Relaxed crystal structures

SrCdI4 (C2/m), relaxed in r2SCAN+rVV10:
{"group": "C2/m", "cell": {"a": 15.9, "b": 4.465, "c": 7.825, "beta": 118.78}, "sites": [["Sr", "2a", 0, 0, 0], ["Cd", "2d", 0, 0.5, 0.5], ["I", "4i", 0.1253, 0, 0.7694], ["I", "4i", 0.3714, 0, 0.6809]]}

Ag2CdI4 (I-4), relaxed in r2SCAN+rVV10:
{"group": "I-4", "cell": {"a": 6.339, "c": 12.68}, "sites": [["Cd", "2a", 0, 0, 0], ["Ag", "2b", 0, 0, 0.5], ["Ag", "2c", 0, 0.5, 0.25], ["I", "8g", 0.2678, 0.229, 0.1337]]}

LiCdI3 (P3m1), relaxed in r2SCAN+rVV10:
{"group": "P3m1", "cell": {"a": 4.347, "c": 10.474}, "sites": [["I", "1a", 0, 0, 0.1], ["Cd", "1c", "2/3", "1/3", 0.2536], ["I", "1b", "1/3", "2/3", 0.4192], ["Li", "1b", "1/3", "2/3", 0.7], ["I", "1c", "2/3", "1/3", 0.7762]]}

LiSrI3 (P3m1), relaxed in r2SCAN+rVV10:
{"group": "P3m1", "cell": {"a": 4.708, "c": 10.479}, "sites": [["I", "1a", 0, 0, 0.1], ["Sr", "1c", "2/3", "1/3", 0.2701], ["I", "1b", "1/3", "2/3", 0.4465], ["Li", "1b", "1/3", "2/3", 0.7409], ["I", "1c", "2/3", "1/3", 0.7762]]}

Li2CdI4 (R3m), relaxed in r2SCAN+rVV10:
{"group": "R3m", "cell": {"a": 4.389, "c": 42.059}, "sites": [["I", "3a", 0, 0, 0], ["Cd", "3a", 0, 0, 0.3703], ["I", "3a", 0, 0, 0.7454], ["Li", "3a", 0, 0, 0.814], ["I", "3a", 0, 0, 0.4998], ["Li", "3a", 0, 0, 0.568], ["I", "3a", 0, 0, 0.2553]]}

Ag2SrI4 (R3m), relaxed in r2SCAN+rVV10:
{"group": "R3m", "cell": {"a": 4.745, "c": 41.541}, "sites": [["I", "3a", 0, 0, 0], ["Sr", "3a", 0, 0, 0.3748], ["I", "3a", 0, 0, 0.753], ["Ag", "3a", 0, 0, 0.8271], ["I", "3a", 0, 0, 0.5049], ["Ag", "3a", 0, 0, 0.5769], ["I", "3a", 0, 0, 0.2575]]}

Cd2TeI2 (P3m1), relaxed in r2SCAN+rVV10:
{"group": "P3m1", "cell": {"a": 4.407, "c": 10.567}, "sites": [["I", "1a", 0, 0, 0.1], ["Cd", "1c", "2/3", "1/3", 0.2704], ["Te", "1b", "1/3", "2/3", 0.4029], ["Cd", "1b", "1/3", "2/3", 0.6559], ["I", "1c", "2/3", "1/3", 0.793]]}

LiCdI3 (Pm), relaxed in r2SCAN+rVV10:
{"group": "Pm", "cell": {"a": 7.521, "b": 4.351, "c": 10.657, "beta": 89.21}, "sites": [["I", "1a", 0, 0, 0.1], ["I", "1b", 0.4915, 0.5, 0.1057], ["Cd", "1a", 0.6711, 0, 0.2398], ["Li", "1b", 0.144, 0.5, 0.2368], ["I", "1a", 0.3202, 0, 0.411], ["I", "1b", 0.8194, 0.5, 0.414], ["Cd", "1a", 0.3474, 0, 0.6673], ["Li", "1b", 0.8282, 0.5, 0.6668], ["I", "1a", 0.6769, 0, 0.7803], ["I", "1b", 0.1602, 0.5, 0.7804]]}

CdZnI4 (Pm), relaxed in r2SCAN+rVV10:
{"group": "Pm", "cell": {"a": 7.473, "b": 4.206, "c": 13.832, "beta": 80.59}, "sites": [["I", "1a", 0, 0, 0], ["I", "1b", 0.4892, 0.5, 0.007], ["Cd", "1a", 0.6353, 0, 0.1229], ["Cd", "1b", 0.1192, 0.5, 0.1245], ["I", "1a", 0.253, 0, 0.2579], ["I", "1b", 0.7553, 0.5, 0.2518], ["Zn", "1a", 0.1871, 0, 0.4673], ["I", "1b", 0.984, 0.5, 0.5071], ["I", "1a", 0.5074, 0, 0.5051], ["Zn", "1a", 0.449, 0, 0.7068], ["I", "1b", 0.2376, 0.5, 0.7544], ["I", "1a", 0.7524, 0, 0.7598]]}

Cd2ZnI6 (Pm), no spin, relaxed in r2SCAN+rVV10:
{"group": "Pm", "cell": {"a": 7.429, "b": 4.221, "c": 10.329, "beta": 90.25}, "sites": [["I", "1a", 0, 0, 0], ["I", "1b", 0.4938, 0.5, 0.0088], ["Cd", "1a", 0.6727, 0, 0.1673], ["Cd", "1b", 0.1588, 0.5, 0.1664], ["I", "1a", 0.3341, 0, 0.339], ["I", "1b", 0.835, 0.5, 0.3339], ["Zn", "1a", 0.3549, 0, 0.6246], ["I", "1b", 0.1531, 0.5, 0.6665], ["I", "1a", 0.6803, 0, 0.6716]]}

NaSrI3 (P3m1), no spin, relaxed in r2SCAN+rVV10:
{"group": "P3m1", "cell": {"a": 4.941, "c": 9.898}, "sites": [["I", "1a", 0, 0, 0.1], ["Sr", "1c", "2/3", "1/3", 0.2591], ["I", "1b", "1/3", "2/3", 0.4394], ["Na", "1a", 0, 0, 0.7029], ["I", "1c", "2/3", "1/3", 0.7834]]}

LiCdI3 (R3m), no spin, relaxed in r2SCAN+rVV10:
{"group": "R3m", "cell": {"a": 4.346, "c": 31.376}, "sites": [["I", "3a", 0, 0, 0], ["Cd", "3a", 0, 0, 0.7179], ["I", "3a", 0, 0, 0.44], ["Li", "3a", 0, 0, 0.5335], ["I", "3a", 0, 0, 0.2258]]}

Ag2CdI4 (R3m), no spin, relaxed in r2SCAN+rVV10:
{"group": "R3m", "cell": {"a": 4.46, "c": 42.62}, "sites": [["I", "3a", 0, 0, 0], ["Cd", "3a", 0, 0, 0.3689], ["I", "3a", 0, 0, 0.743], ["Ag", "3a", 0, 0, 0.81], ["I", "3a", 0, 0, 0.501], ["Ag", "3a", 0, 0, 0.5681], ["I", "3a", 0, 0, 0.2592]]}

LiCdI3 (R3m), relaxed in r2SCAN+rVV10:
{"group": "R3m", "cell": {"a": 4.346, "c": 31.375}, "sites": [["I", "3a", 0, 0, 0], ["Cd", "3a", 0, 0, 0.7179], ["I", "3a", 0, 0, 0.44], ["Li", "3a", 0, 0, 0.5335], ["I", "3a", 0, 0, 0.2258]]}

LiCdI3 (P3m1), relaxed in vdW-DF3-opt2:
{"group": "P3m1", "cell": {"a": 4.347, "c": 10.392}, "sites": [["I", "1a", 0, 0, 0.1], ["Cd", "1c", "2/3", "1/3", 0.2558], ["I", "1b", "1/3", "2/3", 0.4235], ["Li", "1b", "1/3", "2/3", 0.7039], ["I", "1c", "2/3", "1/3", 0.7816]]}
